Relaxed structures from a DFT study of the As vacancy at the As core of the 30° Shockley partial in GaAs (F-43m)

They can include metastable forms and reference structures, such as a clean host or a free molecule. Learned potentials proposed many of the starting structures, and made any amorphous part.

The defect in the dipole's cell (As287Ga288, charge -1), relaxed in r2SCAN:
575
Lattice="21.4436 -19.6645 0.9696 20.3312 19.6645 -0.8532 0 0 16.0337" pbc="T T T"
As 12.496 9.401 -0.364
Ga 28.731 10.273 -0.282
As 17.194 6.128 -0.19
As 24.159 6.129 -0.153
Ga 19.517 6.939 -0.154
Ga 26.464 6.956 -0.205
As 19.491 9.392 -0.165
As 26.436 9.412 -0.207
Ga 14.828 10.212 -0.236
Ga 21.809 10.209 -0.157
As 14.854 12.673 -0.206
Ga 24.129 13.484 -0.151
Ga 24.222 3.674 -0.101
As 21.815 12.662 -0.121
Ga 17.187 13.485 -0.131
As 24.165 15.932 -0.079
Ga 15.118 0.416 0.024
As 17.252 15.94 -0.043
Ga 19.586 16.769 -0.014
Ga 26.859 -2.864 0.232
Ga 12.882 -2.887 0.28
As 31.641 -3.59 0.392
Ga 31.621 -6.074 0.493
Ga 10.638 -6.009 0.512
As 8.381 -6.949 0.604
As 10.548 -3.515 0.565
Ga 6.147 -2.919 0.702
Ga 33.998 -2.808 0.861
As 6.426 -0.483 0.872
Ga 4.124 0.389 0.979
As 41.221 -0.433 1.114
Ga 38.936 0.41 1.169
As 4.285 2.846 1.211
As 34.163 -0.365 1.28
Ga 6.67 3.564 1.329
As 6.671 6.056 1.398
Ga 34.491 3.755 1.506
As 34.526 6.2 1.536
Ga 8.989 6.906 1.556
Ga 11.327 10.244 1.614
As 11.363 2.808 1.68
As 32.192 2.999 1.674
As 13.673 6.109 1.716
Ga 29.91 7.016 1.671
As 29.887 9.458 1.694
Ga 13.733 3.646 1.79
Ga 27.682 3.685 1.847
As 27.625 6.144 1.789
Ga 16.009 6.928 1.8
As 15.995 9.389 1.781
As 22.968 9.394 1.843
Ga 18.323 10.205 1.836
Ga 25.279 10.223 1.807
As 25.272 12.675 1.845
As 18.43 2.854 1.901
As 25.385 2.855 1.906
Ga 20.746 3.668 1.913
As 20.683 6.121 1.858
Ga 22.997 6.941 1.851
As 18.34 12.663 1.874
Ga 20.664 13.482 1.894
As 23.219 -0.426 2.04
As 30.044 -0.41 1.95
Ga 18.547 0.404 2.044
Ga 25.52 0.401 2.003
As 20.721 15.938 1.978
Ga 23.049 16.761 1.958
As 16.235 -0.417 2.068
Ga 11.882 0.466 2.062
As 18.739 -16.791 2.211
Ga 21.058 -15.969 2.181
As 21.04 -3.692 2.181
Ga 16.375 -2.87 2.197
Ga 23.354 -2.879 2.185
As 21.115 -13.512 2.254
Ga 16.5 -12.665 2.311
Ga 23.439 -12.701 2.269
As 16.501 -10.215 2.331
As 23.456 -10.242 2.291
Ga 18.812 -9.409 2.289
Ga 25.784 -9.439 2.336
As 18.787 -6.956 2.267
As 25.772 -6.977 2.304
Ga 14.133 -6.13 2.34
Ga 21.1 -6.146 2.252
As 14.073 -3.679 2.278
As 28.051 -3.687 2.279
Ga 30.371 -2.825 2.317
Ga 11.853 -9.365 2.448
Ga 28.094 -6.146 2.375
Ga 32.169 0.657 2.373
As 30.452 -10.277 2.482
As 11.815 -6.901 2.462
As 32.792 -6.941 2.533
Ga 7.246 -6.153 2.635
Ga 9.353 -2.412 2.611
As 7.24 -3.711 2.716
Ga 35.133 -6.153 2.756
As 35.189 -3.694 2.843
Ga 37.547 -2.893 2.939
As 2.904 -0.441 2.947
Ga 7.877 -0.061 2.894
Ga 0.605 0.405 3.018
As 37.789 -0.438 3.151
Ga 35.507 0.367 3.247
As 7.878 2.577 3.296
As 35.62 2.858 3.458
Ga 10.13 3.567 3.64
As 10.166 6.054 3.594
Ga 33.372 7.021 3.551
As 12.493 9.395 3.646
Ga 31.085 3.856 3.687
As 31.049 6.272 3.677
Ga 12.488 6.917 3.7
Ga 28.735 10.239 3.723
As 14.919 2.846 3.841
As 28.844 2.864 3.838
As 17.186 6.117 3.822
Ga 26.466 6.954 3.8
As 19.487 9.386 3.843
As 26.432 9.405 3.8
Ga 14.824 10.214 3.774
As 14.846 12.678 3.804
As 21.918 2.849 3.927
Ga 17.25 3.664 3.886
Ga 24.221 3.669 3.904
As 24.161 6.123 3.852
Ga 19.51 6.931 3.854
Ga 21.805 10.204 3.852
As 21.809 12.657 3.89
Ga 17.179 13.486 3.881
Ga 24.122 13.478 3.868
As 19.75 -0.423 4.039
As 26.63 -0.427 4.049
Ga 22.05 0.396 4.028
Ga 28.914 0.381 3.974
As 17.237 15.943 3.974
As 24.148 15.927 3.957
Ga 19.571 16.772 3.995
Ga 15.039 0.401 4.054
As 22.211 -16.796 4.173
Ga 17.585 -15.966 4.231
Ga 24.552 -15.987 4.182
As 17.561 -3.69 4.195
As 24.532 -3.704 4.212
Ga 19.866 -2.875 4.17
Ga 26.848 -2.873 4.247
As 12.684 -0.451 4.186
As 17.643 -13.506 4.297
As 24.602 -13.525 4.269
Ga 19.956 -12.692 4.264
Ga 26.942 -12.728 4.338
As 19.969 -10.234 4.288
Ga 15.342 -9.4 4.342
Ga 22.287 -9.423 4.288
As 15.313 -6.953 4.324
As 22.268 -6.967 4.265
Ga 24.59 -6.16 4.291
Ga 17.62 -6.142 4.267
Ga 12.884 -2.911 4.286
As 26.96 -10.257 4.353
As 13.032 -10.201 4.416
As 29.298 -6.946 4.406
As 31.656 -3.589 4.397
Ga 29.287 -9.423 4.458
Ga 10.639 -6.074 4.471
Ga 31.626 -6.074 4.498
As 10.554 -3.584 4.475
As 8.376 -6.981 4.616
Ga 6.121 -2.916 4.766
Ga 34.037 -2.846 4.853
As 6.392 -0.469 4.877
Ga 4.091 0.396 4.948
Ga 32.252 0.653 4.857
As 41.184 -0.428 5.116
Ga 38.888 0.411 5.196
As 4.275 2.849 5.209
Ga 6.657 3.578 5.249
As 34.373 -0.43 5.274
As 6.667 6.068 5.362
Ga 34.51 3.761 5.477
As 34.532 6.204 5.53
As 32.228 2.979 5.635
Ga 8.986 6.909 5.558
Ga 11.325 10.245 5.622
As 11.386 2.784 5.717
As 13.678 6.106 5.732
Ga 29.904 7.012 5.71
As 29.888 9.448 5.716
Ga 13.719 3.642 5.817
Ga 27.673 3.684 5.825
As 27.619 6.14 5.797
Ga 16.008 6.93 5.811
As 15.996 9.389 5.788
Ga 18.323 10.203 5.844
Ga 25.27 10.197 5.819
As 30.24 -0.353 5.944
As 18.437 2.851 5.907
As 25.378 2.852 5.914
Ga 20.749 3.664 5.92
As 20.682 6.117 5.865
Ga 22.994 6.931 5.856
As 22.96 9.382 5.852
As 25.255 12.643 5.859
As 18.338 12.659 5.88
Ga 20.659 13.481 5.902
As 16.285 -0.429 6.033
Ga 18.582 0.401 6.019
Ga 25.483 0.397 6.037
As 20.704 15.937 5.986
Ga 23.019 16.773 5.973
As 23.194 -0.431 6.057
As 18.727 -16.789 6.221
Ga 21.05 -15.968 6.187
As 21.037 -3.694 6.188
Ga 16.393 -2.882 6.19
Ga 23.349 -2.883 6.193
As 21.11 -13.51 6.261
Ga 16.505 -12.664 6.313
Ga 23.435 -12.698 6.269
As 16.501 -10.215 6.336
As 23.455 -10.238 6.296
Ga 18.811 -9.409 6.295
Ga 25.785 -9.431 6.343
As 18.785 -6.956 6.273
As 25.778 -6.967 6.312
Ga 14.149 -6.161 6.335
Ga 21.098 -6.148 6.26
As 14.1 -3.71 6.264
As 28.073 -3.667 6.284
Ga 30.398 -2.787 6.315
Ga 11.574 0.383 6.273
Ga 11.868 -9.418 6.431
As 11.844 -6.973 6.416
Ga 28.103 -6.131 6.38
As 30.45 -10.275 6.488
As 32.787 -6.94 6.543
Ga 9.527 -3.009 6.643
Ga 7.226 -6.21 6.652
As 7.222 -3.78 6.738
Ga 35.127 -6.151 6.774
As 35.172 -3.69 6.876
As 2.871 -0.427 6.93
Ga 37.523 -2.877 6.956
Ga 0.586 0.411 7
Ga 7.334 0.387 6.995
As 37.705 -0.415 7.191
As 9.509 -0.631 7.304
Ga 35.411 0.453 7.329
As 7.766 2.814 7.322
As 35.598 2.914 7.479
Ga 10.146 3.584 7.643
As 10.155 6.068 7.605
Ga 33.374 6.995 7.559
Ga 31.086 3.73 7.674
As 31.071 6.181 7.676
Ga 12.485 6.925 7.706
As 12.492 9.4 7.653
Ga 28.724 10.225 7.737
As 14.952 2.847 7.845
As 28.814 2.882 7.837
As 17.198 6.128 7.829
Ga 26.459 6.935 7.812
As 26.428 9.384 7.811
Ga 14.826 10.211 7.781
As 14.85 12.672 7.81
Ga 28.997 0.437 7.91
As 21.917 2.845 7.937
Ga 17.263 3.676 7.892
Ga 24.221 3.666 7.914
As 24.154 6.118 7.863
Ga 19.518 6.938 7.863
As 19.489 9.39 7.852
Ga 21.805 10.204 7.861
As 21.803 12.657 7.899
Ga 17.181 13.484 7.885
Ga 24.114 13.476 7.876
As 26.695 -0.416 8.028
Ga 15.203 0.405 8.047
Ga 22.033 0.392 8.044
As 17.238 15.94 7.973
As 24.135 15.926 7.956
Ga 19.566 16.773 8.003
As 12.96 -0.468 8.123
As 19.736 -0.424 8.052
As 22.204 -16.792 8.176
Ga 17.582 -15.956 8.245
Ga 24.542 -15.975 8.186
As 17.562 -3.693 8.204
As 24.537 -3.696 8.219
Ga 19.865 -2.876 8.178
Ga 26.856 -2.865 8.248
As 17.637 -13.497 8.309
As 24.597 -13.518 8.271
Ga 19.953 -12.686 8.273
Ga 26.941 -12.74 8.332
As 19.966 -10.229 8.298
Ga 22.286 -9.419 8.296
As 15.314 -6.965 8.335
As 22.268 -6.962 8.273
Ga 24.591 -6.153 8.298
Ga 17.619 -6.147 8.276
Ga 12.975 -2.93 8.293
As 26.96 -10.264 8.354
As 13.029 -10.224 8.428
Ga 15.338 -9.415 8.353
As 29.293 -6.945 8.414
As 31.641 -3.587 8.408
Ga 29.284 -9.422 8.464
Ga 10.728 -6.303 8.487
Ga 31.621 -6.071 8.508
As 10.748 -3.9 8.509
As 8.391 -7.011 8.625
Ga 6.104 -2.907 8.759
Ga 33.999 -2.805 8.876
As 6.152 -0.441 8.944
Ga 3.913 0.421 9.002
As 41.199 -0.428 9.111
Ga 38.92 0.413 9.173
As 4.227 2.868 9.233
As 34.17 -0.361 9.297
Ga 6.595 3.653 9.316
As 6.645 6.117 9.398
Ga 34.489 3.763 9.527
As 34.519 6.21 9.561
Ga 8.984 6.921 9.572
Ga 11.326 10.251 9.63
As 11.435 2.797 9.697
As 32.191 3.001 9.693
As 13.692 6.126 9.732
Ga 29.909 6.994 9.689
As 29.895 9.429 9.713
Ga 13.745 3.668 9.808
As 27.622 6.13 9.807
Ga 16.018 6.943 9.817
As 16 9.399 9.798
Ga 25.274 10.204 9.823
As 9.586 -0.633 9.852
As 25.382 2.85 9.924
As 18.444 2.855 9.916
Ga 20.752 3.669 9.929
Ga 27.679 3.675 9.865
As 20.686 6.121 9.874
Ga 22.997 6.936 9.868
As 22.964 9.387 9.86
Ga 18.325 10.211 9.854
As 18.334 12.666 9.891
As 25.267 12.652 9.858
Ga 20.654 13.483 9.912
As 30.045 -0.408 9.969
Ga 25.514 0.396 10.021
As 20.695 15.937 9.996
Ga 23.009 16.769 9.98
As 16.325 -0.425 10.077
As 23.212 -0.429 10.058
Ga 11.783 0.378 10.079
Ga 18.604 0.405 10.055
As 18.73 -16.788 10.224
Ga 21.047 -15.962 10.192
As 21.034 -3.692 10.201
Ga 16.417 -2.878 10.212
Ga 23.35 -2.882 10.203
As 21.109 -13.506 10.267
Ga 16.498 -12.664 10.332
Ga 23.433 -12.695 10.278
As 23.452 -10.238 10.304
Ga 18.808 -9.408 10.308
Ga 25.782 -9.438 10.347
As 18.781 -6.954 10.288
As 25.769 -6.975 10.319
Ga 21.096 -6.146 10.271
As 14.133 -3.717 10.296
As 28.049 -3.685 10.296
Ga 30.37 -2.823 10.334
As 16.495 -10.214 10.355
Ga 14.163 -6.167 10.353
Ga 28.092 -6.143 10.391
Ga 32.173 0.658 10.392
As 30.449 -10.265 10.497
Ga 11.886 -9.462 10.472
As 11.882 -7.037 10.485
As 32.791 -6.936 10.549
Ga 9.572 -3.025 10.464
Ga 7.24 -6.191 10.646
As 7.252 -3.752 10.712
Ga 35.132 -6.15 10.773
As 35.186 -3.691 10.86
Ga 7.494 0.355 10.891
Ga 37.543 -2.888 10.958
As 2.782 -0.432 10.983
Ga 0.517 0.415 11.045
As 37.796 -0.434 11.173
Ga 35.513 0.37 11.268
As 7.811 2.793 11.306
As 35.619 2.863 11.479
Ga 10.179 3.579 11.625
As 10.168 6.067 11.602
Ga 33.373 7.022 11.595
Ga 31.086 3.854 11.709
As 31.05 6.271 11.702
Ga 12.492 6.932 11.707
As 12.495 9.406 11.661
Ga 28.736 10.227 11.734
As 14.95 2.855 11.846
As 17.199 6.129 11.836
Ga 26.466 6.948 11.817
As 26.433 9.396 11.816
Ga 14.827 10.221 11.79
As 14.846 12.684 11.822
As 21.918 2.848 11.946
As 28.843 2.863 11.859
Ga 17.263 3.677 11.898
Ga 24.22 3.667 11.923
As 24.161 6.121 11.87
Ga 19.518 6.94 11.871
As 19.492 9.393 11.859
Ga 21.809 10.209 11.868
As 21.812 12.662 11.903
Ga 17.179 13.489 11.9
Ga 24.125 13.484 11.875
As 24.163 15.934 11.946
Ga 15.138 0.407 12.043
Ga 28.913 0.381 11.993
As 17.233 15.945 11.994
Ga 19.564 16.775 12.019
As 12.872 -0.438 12.123
As 19.755 -0.42 12.076
As 26.627 -0.427 12.069
Ga 22.053 0.396 12.056
As 22.182 -16.789 12.192
Ga 24.516 -15.963 12.209
As 17.563 -3.687 12.234
As 24.529 -3.705 12.232
Ga 19.867 -2.873 12.198
Ga 17.584 -15.963 12.252
As 17.642 -13.503 12.318
As 24.588 -13.507 12.288
Ga 19.956 -12.69 12.285
As 19.966 -10.232 12.309
Ga 22.286 -9.423 12.308
As 22.265 -6.966 12.285
Ga 24.589 -6.163 12.31
Ga 17.619 -6.14 12.296
Ga 12.949 -2.895 12.278
Ga 26.846 -2.873 12.266
Ga 26.926 -12.709 12.361
As 26.955 -10.244 12.372
Ga 15.339 -9.399 12.373
As 15.312 -6.951 12.365
As 29.297 -6.942 12.423
As 31.657 -3.586 12.415
As 13.031 -10.2 12.486
Ga 29.286 -9.417 12.476
Ga 10.711 -6.198 12.478
Ga 31.627 -6.071 12.515
As 10.691 -3.771 12.482
As 8.4 -7 12.619
Ga 6.137 -2.886 12.749
Ga 34.038 -2.845 12.872
As 6.256 -0.427 12.881
Ga 32.255 0.652 12.877
Ga 3.991 0.406 12.962
As 41.175 -0.426 13.171
Ga 38.884 0.41 13.234
As 4.242 2.86 13.224
As 34.378 -0.43 13.294
Ga 6.61 3.63 13.3
As 6.654 6.101 13.395
Ga 34.512 3.762 13.504
As 34.534 6.205 13.567
Ga 8.989 6.913 13.57
Ga 11.326 10.249 13.638
As 9.444 -0.569 13.686
As 11.429 2.805 13.692
As 32.23 2.978 13.657
As 13.692 6.128 13.737
Ga 29.905 7.025 13.732
As 29.887 9.464 13.74
Ga 13.736 3.67 13.806
Ga 27.673 3.689 13.845
As 27.621 6.147 13.818
Ga 16.018 6.945 13.822
As 16.003 9.401 13.804
Ga 25.276 10.21 13.83
As 18.438 2.856 13.926
As 25.378 2.855 13.934
Ga 20.75 3.668 13.94
As 20.685 6.121 13.883
Ga 22.997 6.937 13.874
As 22.966 9.389 13.867
Ga 18.33 10.211 13.861
As 18.345 12.666 13.897
As 25.269 12.656 13.861
Ga 20.667 13.487 13.917
As 30.241 -0.353 13.962
As 20.721 15.941 13.997
Ga 23.042 16.774 13.975
As 16.284 -0.418 14.075
As 23.193 -0.43 14.086
Ga 11.596 0.368 14.057
Ga 18.58 0.406 14.062
Ga 25.482 0.4 14.059
As 18.724 -16.789 14.243
Ga 21.045 -15.966 14.214
As 21.036 -3.693 14.215
Ga 16.382 -2.87 14.228
Ga 23.349 -2.882 14.216
As 21.11 -13.509 14.283
Ga 16.506 -12.661 14.338
Ga 23.435 -12.696 14.299
As 23.456 -10.237 14.318
Ga 18.812 -9.407 14.319
As 18.784 -6.954 14.301
As 25.779 -6.969 14.333
Ga 21.097 -6.147 14.283
As 14.081 -3.682 14.311
As 28.073 -3.667 14.302
Ga 30.398 -2.787 14.334
As 16.501 -10.211 14.366
Ga 25.787 -9.434 14.37
Ga 14.133 -6.132 14.368
Ga 28.104 -6.131 14.4
As 30.451 -10.271 14.505
Ga 11.856 -9.366 14.502
As 11.82 -6.907 14.529
Ga 9.534 -2.843 14.474
As 32.788 -6.938 14.561
Ga 7.239 -6.18 14.635
As 7.265 -3.754 14.7
Ga 35.128 -6.15 14.793
As 35.173 -3.69 14.896
Ga 7.576 0.345 14.895
Ga 37.526 -2.879 14.979
As 2.908 -0.431 14.994
Ga 0.616 0.407 15.054
As 37.707 -0.419 15.225
As 7.79 2.791 15.314
Ga 35.413 0.447 15.354
As 35.603 2.906 15.499
Ga 10.138 3.587 15.586
As 10.164 6.07 15.614
Ga 33.369 7.014 15.589
Ga 31.087 3.737 15.693
As 31.07 6.191 15.697
Ga 12.489 6.926 15.711
Ga 28.999 0.441 15.927
As 14.936 2.857 15.851
As 28.816 2.887 15.855
Ga 17.257 3.676 15.909
As 26.699 -0.414 16.045
As 21.917 2.85 15.956
As 12.816 -0.439 16.077
As 19.724 -0.42 16.09
Ga 22.026 0.396 16.073
As 22.214 -16.794 16.2
Ga 24.553 -15.981 16.217
As 17.551 -3.685 16.237
As 24.541 -3.696 16.238
Ga 19.858 -2.873 16.204
Ga 17.585 -15.959 16.267
As 17.642 -13.501 16.328
As 24.603 -13.523 16.3
Ga 19.956 -12.689 16.295
As 19.971 -10.231 16.317
Ga 22.29 -9.42 16.318
As 22.273 -6.964 16.292
Ga 24.595 -6.153 16.317
Ga 17.611 -6.139 16.302
Ga 26.949 -12.75 16.379
As 26.963 -10.272 16.386
Ga 15.334 -9.396 16.377
As 15.301 -6.945 16.364
As 29.294 -6.949 16.433
As 13.022 -10.196 16.473
Ga 29.286 -9.427 16.485
